Relaxed structures: Pm-3m TmAu(111) on R-3c Al2O3(0001)

1 cell of TmAu(111) on 1 of Al2O3(0001), with [1-10] along [1-210]; the film is strained by −4.3% and −4.3% in the plane and +5.1% along its normal. The learned potential PET-MAD placed the film on the substrate, for up to three pairs of terminations. DFT then relaxed up to 6 Å on each side of the interface, with the rest of the substrate held and the rest of the film rigid, and the same atoms of each slab alone.

The interface (16 Al, 6 Au, 24 O and 6 Tm atoms), relaxed in r2SCAN+rVV10:
52
Lattice="4.7491 0 0 -2.3745 4.1128 0 0 0 43.2" pbc="T T F"
Al 0.001 2.742 6.979
O 3.249 0.062 7.172
O 0.804 1.268 7.172
O 3.071 2.781 7.171
Al 2.375 1.37 8.055
Al 0 0 8.318
O 1.637 0.089 9.319
O 3.853 1.371 9.32
O 1.634 2.649 9.318
Al 0 2.741 10.193
Al 2.374 1.371 10.65
O 0.727 1.482 11.496
O -1.454 2.742 11.496
O 0.727 4.001 11.496
Al 0 0 12.334
Al 0 2.742 12.816
O 1.454 0 13.655
O -0.727 1.26 13.655
O 1.647 2.853 13.655
Al 2.374 1.371 14.492
Al 0 0 14.975
O 3.102 0.111 15.813
O 0.92 1.371 15.813
O 3.102 2.631 15.813
Al 0 2.742 16.651
Al 2.374 1.371 17.134
O -0.727 1.482 17.972
O 1.454 2.742 17.972
O -0.727 4.001 17.972
Al 0 0 18.808
Al 0 2.742 19.292
O 3.287 0.003 20.14
O 0.734 1.265 20.14
O 3.104 2.845 20.14
Al 2.375 1.371 21.04
Al 0 0 21.426
O 1.613 0.111 22.298
O 3.847 1.34 22.299
O 1.665 2.66 22.297
Al 0.001 2.741 22.933
Tm 2.372 1.371 24.163
Au -0.005 2.746 25.422
Tm 4.743 0.004 26.522
Au 2.368 1.375 27.181
Tm 0.001 2.744 28.568
Au -2.366 4.109 29.792
Tm 2.382 1.368 30.608
Au 0.007 2.74 31.967
Tm -2.369 4.11 32.855
Au 2.38 1.369 33.781
Tm 0.008 2.741 35.146
Au 0.007 0.001 35.851

The strained slab of Pm-3m TmAu(111) alone (6 Au and 6 Tm atoms), relaxed in r2SCAN+rVV10:
12
Lattice="4.7491 0 0 -2.3745 4.1128 0 0 0 25.6" pbc="T T F"
Tm 2.354 1.382 7.23
Au -0.017 2.751 8.166
Tm 4.728 0.011 9.304
Au 2.358 1.38 10.284
Tm -0.007 2.745 11.432
Au -2.372 4.111 12.498
Tm 2.383 1.366 13.496
Au 0.008 2.738 14.855
Tm -2.368 4.108 15.744
Au 2.38 1.367 16.67
Tm 0.008 2.739 18.035
Au -2.367 4.111 18.739

The interface (16 Al, 6 Au, 24 O and 6 Tm atoms), relaxed in r2SCAN+rVV10:
52
Lattice="4.7491 0 0 -2.3745 4.1128 0 0 0 43.2" pbc="T T F"
Al 0.001 2.742 6.554
O 3.249 0.062 6.746
O 0.804 1.268 6.747
O 3.071 2.781 6.746
Al 2.375 1.37 7.629
Al 0 0 7.892
O 1.637 0.089 8.893
O 3.853 1.371 8.894
O 1.634 2.649 8.893
Al 0 2.741 9.768
Al 2.374 1.371 10.225
O 0.727 1.482 11.07
O -1.454 2.742 11.07
O 0.727 4.001 11.07
Al 0 0 11.908
Al 0 2.742 12.391
O 1.454 0 13.229
O -0.727 1.26 13.229
O 1.647 2.853 13.229
Al 2.374 1.371 14.067
Al 0 0 14.55
O 3.102 0.111 15.388
O 0.92 1.371 15.388
O 3.102 2.631 15.388
Al 0 2.742 16.226
Al 2.374 1.371 16.708
O -0.727 1.482 17.546
O 1.454 2.742 17.546
O -0.727 4.001 17.546
Al 0 0.004 18.384
Al 0.001 2.75 18.869
O 3.288 0.016 19.715
O 0.736 1.277 19.715
O -1.644 2.857 19.715
Al 2.377 1.387 20.616
Al 0.003 0.021 21.002
O 1.614 0.131 21.871
O 3.856 1.363 21.876
O 1.665 2.687 21.873
Al 0.003 2.769 22.52
Tm 2.38 1.408 23.727
Au -0.006 2.822 24.991
Au 2.379 1.477 26.457
Tm 0.01 0.103 26.665
Au 0.002 2.859 28.019
Tm 2.365 1.508 29.2
Au -0.016 0.145 30.018
Tm -0.016 2.886 31.219
Au 2.358 1.514 32.537
Tm -0.018 0.142 33.435
Au -0.019 2.884 34.53
Tm 2.356 1.512 35.638

The strained slab of Pm-3m TmAu(111) alone (6 Au and 6 Tm atoms), relaxed in r2SCAN+rVV10:
12
Lattice="4.7491 0 0 -2.3745 4.1128 0 0 0 25.6" pbc="T T F"
Au 0.028 2.731 7.252
Tm 2.405 1.358 7.864
Au -2.338 4.096 9.156
Tm 0.037 2.725 10.068
Au 2.408 1.356 11.016
Tm -2.337 4.095 12.247
Au 0.029 2.73 13.129
Tm 2.403 1.358 14.33
Au -2.347 4.099 15.649
Tm 0.027 2.727 16.546
Au 2.4 1.357 17.641
Tm -2.349 4.097 18.749
